Relaxed structures: P63/mmc Ti2GaC(0001) on Im-3m Cr(111)

7 cells of Ti2GaC(0001) on 4 of Cr(111), with [1-540] along [10-1]; the film is strained by +2.9% and +2.9% in the plane and −1.3% along its normal. The learned potential PET-MAD placed the film on the substrate, for up to three pairs of terminations. DFT then relaxed up to 6 Å on each side of the interface, with the rest of the substrate held and the rest of the film rigid, and the same atoms of each slab alone.

The interface (14 C, 56 Cr, 14 Ga and 28 Ti atoms), relaxed in r2SCAN+rVV10:
112
Lattice="8.346 0 0 -4.173 7.2279 0 0 0 38.4" pbc="T T F"
Cr 2.087 1.205 7.563
Cr 6.26 1.205 7.563
Cr 0 4.819 7.563
Cr 4.173 4.819 7.563
Cr 0 0 8.415
Cr 4.173 0 8.415
Cr -2.087 3.614 8.415
Cr 2.087 3.614 8.415
Cr 0 2.409 9.266
Cr 4.173 2.409 9.266
Cr -2.087 6.023 9.266
Cr 2.087 6.023 9.266
Cr 2.087 1.205 10.118
Cr 6.26 1.205 10.118
Cr 0 4.819 10.118
Cr 4.173 4.819 10.118
Cr 0 0 10.97
Cr 4.173 0 10.97
Cr -2.087 3.614 10.97
Cr 2.087 3.614 10.97
Cr 0 2.409 11.822
Cr 4.173 2.409 11.822
Cr -2.087 6.023 11.822
Cr 2.087 6.023 11.822
Cr 2.087 1.205 12.674
Cr 6.26 1.205 12.674
Cr 0 4.819 12.674
Cr 4.173 4.819 12.674
Cr 0.004 0.001 13.522
Cr 4.172 0.001 13.521
Cr -2.086 3.613 13.519
Cr 2.088 3.61 13.521
Cr 0.004 2.408 14.378
Cr 4.173 2.406 14.378
Cr -2.085 6.025 14.378
Cr 2.09 6.022 14.371
Cr 6.262 1.212 15.204
Cr -0.004 4.814 15.202
Cr 4.182 4.814 15.203
Cr 2.088 1.204 15.252
Cr 0.012 0.011 16.074
Cr 4.163 0.001 16.069
Cr -2.085 3.613 16.079
Cr 2.094 3.601 16.071
Cr 2.091 6.023 16.884
Cr 0.006 2.417 16.954
Cr 4.18 2.402 16.952
Cr -2.092 6.022 16.951
Cr 6.244 1.191 17.665
Cr 0.019 4.809 17.659
Cr 4.179 4.838 17.663
Cr 2.092 1.203 17.887
Cr 2.134 3.705 18.573
Cr 0.056 7.141 18.573
Cr 4.079 7.227 18.583
Cr -2.086 3.614 18.69
Ga 3.804 2.139 19.78
Ga 0.444 2.216 19.797
Ga 2.089 6.029 19.848
Ga -2.126 6.463 19.781
Ga -0.15 4.775 20.143
Ga 6.328 1.368 20.151
Ga 4.269 4.693 20.15
Ti 7.465 0.124 22.147
Ti 2.079 1.187 22.078
Ti 2.639 4.284 22.143
Ti 5.042 2.267 22.207
Ti -0.337 3.212 22.204
Ti -2.638 5.309 22.206
Ti 0.302 6.378 22.151
C 5.671 0.507 23.284
C 0.299 1.508 23.27
C 3.241 2.57 23.271
C 6.252 3.598 23.303
C 0.871 4.643 23.286
C 3.863 5.646 23.287
C -1.483 6.719 23.271
Ti 3.858 0.855 24.379
Ti 6.848 1.861 24.409
Ti 1.477 2.906 24.38
Ti 4.441 3.948 24.407
Ti -0.894 4.989 24.409
Ti 2.076 6.01 24.394
Ti -3.279 7.04 24.381
Ga 7.445 0.152 26.561
Ga 2.08 1.184 26.561
Ga 5.061 2.217 26.561
Ga -0.305 3.249 26.561
Ga 2.676 4.282 26.561
Ga -2.689 5.315 26.561
Ga 0.292 6.347 26.561
Ti 3.867 0.841 28.7
Ti 6.848 1.873 28.7
Ti 1.483 2.906 28.7
Ti 4.463 3.938 28.7
Ti -0.902 4.971 28.7
Ti 2.079 6.003 28.7
Ti -3.287 7.036 28.7
C 5.656 0.497 29.837
C 0.291 1.529 29.837
C 3.271 2.562 29.837
C 6.252 3.594 29.837
C 0.887 4.627 29.837
C 3.868 5.659 29.837
C -1.498 6.692 29.837
Ti 7.443 0.153 30.903
Ti 2.078 1.185 30.903
Ti 5.058 2.218 30.903
Ti -0.307 3.25 30.903
Ti 2.674 4.283 30.903
Ti -2.692 5.316 30.903
Ti 0.289 6.348 30.903

The strained slab of P63/mmc Ti2GaC(0001) alone (14 C, 14 Ga and 28 Ti atoms), relaxed in r2SCAN+rVV10:
56
Lattice="8.346 0 0 -4.173 7.2279 0 0 0 24" pbc="T T F"
Ga 3.771 0.867 6.571
Ga 6.902 1.919 6.569
Ga 1.472 2.988 6.575
Ga 4.438 3.948 6.572
Ga -0.869 4.996 6.565
Ga 2.007 5.961 6.573
Ga -3.221 7 6.56
Ti 7.451 0.154 8.639
Ti 2.07 1.2 8.669
Ti 5.063 2.22 8.654
Ti -0.302 3.265 8.672
Ti 2.681 4.289 8.678
Ti -2.68 5.317 8.662
Ti 0.288 6.359 8.669
C 5.654 0.507 9.798
C 0.282 1.538 9.806
C 3.269 2.571 9.813
C 6.248 3.602 9.809
C 0.884 4.641 9.823
C 3.866 5.67 9.806
C -1.504 6.706 9.815
Ti 3.859 0.856 10.917
Ti 6.838 1.882 10.913
Ti 1.473 2.918 10.92
Ti 4.458 3.95 10.917
Ti -0.912 4.986 10.919
Ti 2.074 6.022 10.915
Ti -3.299 7.049 10.914
Ga 7.446 0.161 13.092
Ga 2.081 1.194 13.092
Ga 5.062 2.226 13.092
Ga -0.304 3.259 13.092
Ga 2.677 4.292 13.092
Ga -2.688 5.324 13.092
Ga 0.292 6.357 13.092
Ti 3.868 0.85 15.231
Ti 6.849 1.883 15.231
Ti 1.483 2.915 15.231
Ti 4.464 3.948 15.231
Ti -0.901 4.98 15.231
Ti 2.08 6.013 15.231
Ti -3.286 7.045 15.231
C 5.657 0.506 16.368
C 0.291 1.538 16.368
C 3.272 2.571 16.368
C 6.253 3.604 16.368
C 0.888 4.636 16.368
C 3.868 5.669 16.368
C -1.497 6.701 16.368
Ti 7.444 0.162 17.434
Ti 2.078 1.195 17.434
Ti 5.059 2.227 17.434
Ti -0.306 3.26 17.434
Ti 2.675 4.292 17.434
Ti -2.691 5.325 17.434
Ti 0.29 6.357 17.434

The interface (14 C, 56 Cr, 14 Ga and 28 Ti atoms), relaxed in r2SCAN+rVV10:
112
Lattice="8.346 0 0 -4.173 7.2279 0 0 0 38.4" pbc="T T F"
Cr 2.087 1.205 7.295
Cr 6.26 1.205 7.295
Cr 0 4.819 7.295
Cr 4.173 4.819 7.295
Cr 0 0 8.146
Cr 4.173 0 8.146
Cr -2.087 3.614 8.146
Cr 2.087 3.614 8.146
Cr 0 2.409 8.998
Cr 4.173 2.409 8.998
Cr -2.087 6.023 8.998
Cr 2.087 6.023 8.998
Cr 2.087 1.205 9.85
Cr 6.26 1.205 9.85
Cr 0 4.819 9.85
Cr 4.173 4.819 9.85
Cr 0 0 10.702
Cr 4.173 0 10.702
Cr -2.087 3.614 10.702
Cr 2.087 3.614 10.702
Cr 0 2.409 11.554
Cr 4.173 2.409 11.554
Cr -2.087 6.023 11.554
Cr 2.087 6.023 11.554
Cr 2.087 1.205 12.405
Cr 6.26 1.205 12.405
Cr 0 4.819 12.405
Cr 4.173 4.819 12.405
Cr 4.176 0.001 13.25
Cr -2.083 3.611 13.251
Cr 2.089 3.612 13.256
Cr -4.172 7.226 13.251
Cr 0.007 2.405 14.114
Cr 4.176 2.413 14.115
Cr -2.084 6.021 14.102
Cr 2.087 6.02 14.114
Cr 2.087 1.209 14.96
Cr 6.263 1.203 14.977
Cr 0.011 4.817 14.962
Cr 4.173 4.811 14.962
Cr 4.175 0.016 15.78
Cr -2.062 3.606 15.782
Cr 2.09 3.612 15.822
Cr 4.163 7.213 15.782
Cr -2.079 6.02 16.621
Cr 0.015 2.384 16.689
Cr 4.192 2.427 16.688
Cr 2.07 6.022 16.693
Cr 2.007 1.18 17.57
Cr 4.242 4.749 17.571
Cr 0.028 4.905 17.576
Cr 6.264 1.201 17.652
Cr 4.001 0.138 18.172
Cr -1.877 3.696 18.174
Cr 4.155 7.005 18.171
Cr 2.087 3.607 18.273
Ti -2.092 6.021 20.067
Ti 2.701 1.808 20.216
Ti 0.211 3.975 20.22
Ti 3.334 5.051 20.21
Ti -0.323 0.945 20.266
Ti 5.589 2.864 20.271
Ti 0.966 7.021 20.276
C 1.49 0.506 21.346
C 2.078 3.609 21.278
C 5.061 4.651 21.345
C -0.313 5.672 21.35
C 4.456 1.51 21.385
C -0.93 2.599 21.384
C 2.707 6.719 21.379
Ti 3.257 0.139 22.468
Ti 6.256 1.199 22.507
Ti 0.9 2.247 22.458
Ti 3.848 3.271 22.459
Ti -1.515 4.324 22.466
Ti 1.498 5.309 22.46
Ti 4.494 6.367 22.465
Ga -0.308 0.863 24.628
Ga 2.673 1.896 24.628
Ga 5.654 2.928 24.628
Ga 0.288 3.961 24.628
Ga 3.269 4.994 24.628
Ga -2.096 6.026 24.628
Ga 0.884 7.059 24.628
Ti 3.265 0.173 26.763
Ti 6.246 1.206 26.763
Ti 0.881 2.238 26.763
Ti 3.861 3.271 26.763
Ti -1.504 4.303 26.763
Ti 1.477 5.336 26.763
Ti 4.458 6.368 26.763
C 1.477 0.517 27.886
C 4.458 1.549 27.886
C -0.907 2.582 27.886
C 2.073 3.615 27.886
C 5.054 4.647 27.886
C -0.311 5.68 27.886
C 2.669 6.712 27.886
Ti -0.311 0.861 29.018
Ti 2.669 1.894 29.018
Ti 5.65 2.926 29.018
Ti 0.285 3.959 29.018
Ti 3.265 4.991 29.018
Ti -2.1 6.024 29.018
Ti 0.881 7.056 29.018
Ga 3.27 0.174 31.108
Ga 6.251 1.206 31.108
Ga 0.885 2.239 31.108
Ga 3.866 3.271 31.108
Ga -1.499 4.304 31.108
Ga 1.482 5.336 31.108
Ga 4.462 6.369 31.108

The strained slab of P63/mmc Ti2GaC(0001) alone (14 C, 14 Ga and 28 Ti atoms), relaxed in r2SCAN+rVV10:
56
Lattice="8.346 0 0 -4.173 7.2279 0 0 0 24" pbc="T T F"
Ti -0.313 0.862 6.56
Ti 2.668 1.895 6.56
Ti 5.649 2.927 6.56
Ti 0.284 3.96 6.56
Ti 3.264 4.992 6.56
Ti -2.101 6.025 6.56
Ti 0.88 7.058 6.56
C 1.476 0.518 7.627
C 4.457 1.551 7.627
C -0.908 2.584 7.627
C 2.073 3.616 7.627
C 5.053 4.649 7.627
C -0.312 5.681 7.627
C 2.669 6.714 7.627
Ti 3.266 0.174 8.784
Ti 6.246 1.207 8.784
Ti 0.881 2.239 8.784
Ti 3.862 3.272 8.784
Ti -1.504 4.304 8.784
Ti 1.477 5.337 8.784
Ti 4.458 6.369 8.784
Ga -0.306 0.873 10.932
Ga 2.674 1.905 10.932
Ga 5.655 2.938 10.932
Ga 0.29 3.971 10.932
Ga 3.271 5.003 10.932
Ga -2.095 6.036 10.932
Ga 0.886 7.068 10.932
Ti 3.267 0.183 13.066
Ti 6.248 1.215 13.066
Ti 0.882 2.248 13.066
Ti 3.863 3.28 13.066
Ti -1.502 4.313 13.066
Ti 1.479 5.346 13.066
Ti 4.459 6.378 13.066
C 1.479 0.526 14.189
C 4.46 1.559 14.189
C -0.906 2.592 14.189
C 2.075 3.624 14.189
C 5.056 4.657 14.189
C -0.31 5.689 14.189
C 2.671 6.722 14.189
Ti -0.31 0.871 15.321
Ti 2.671 1.903 15.321
Ti 5.652 2.936 15.321
Ti 0.286 3.969 15.321
Ti 3.267 5.001 15.321
Ti -2.098 6.034 15.321
Ti 0.882 7.066 15.321
Ga 3.272 0.183 17.411
Ga 6.252 1.216 17.411
Ga 0.887 2.248 17.411
Ga 3.868 3.281 17.411
Ga -1.497 4.314 17.411
Ga 1.483 5.346 17.411
Ga 4.464 6.379 17.411
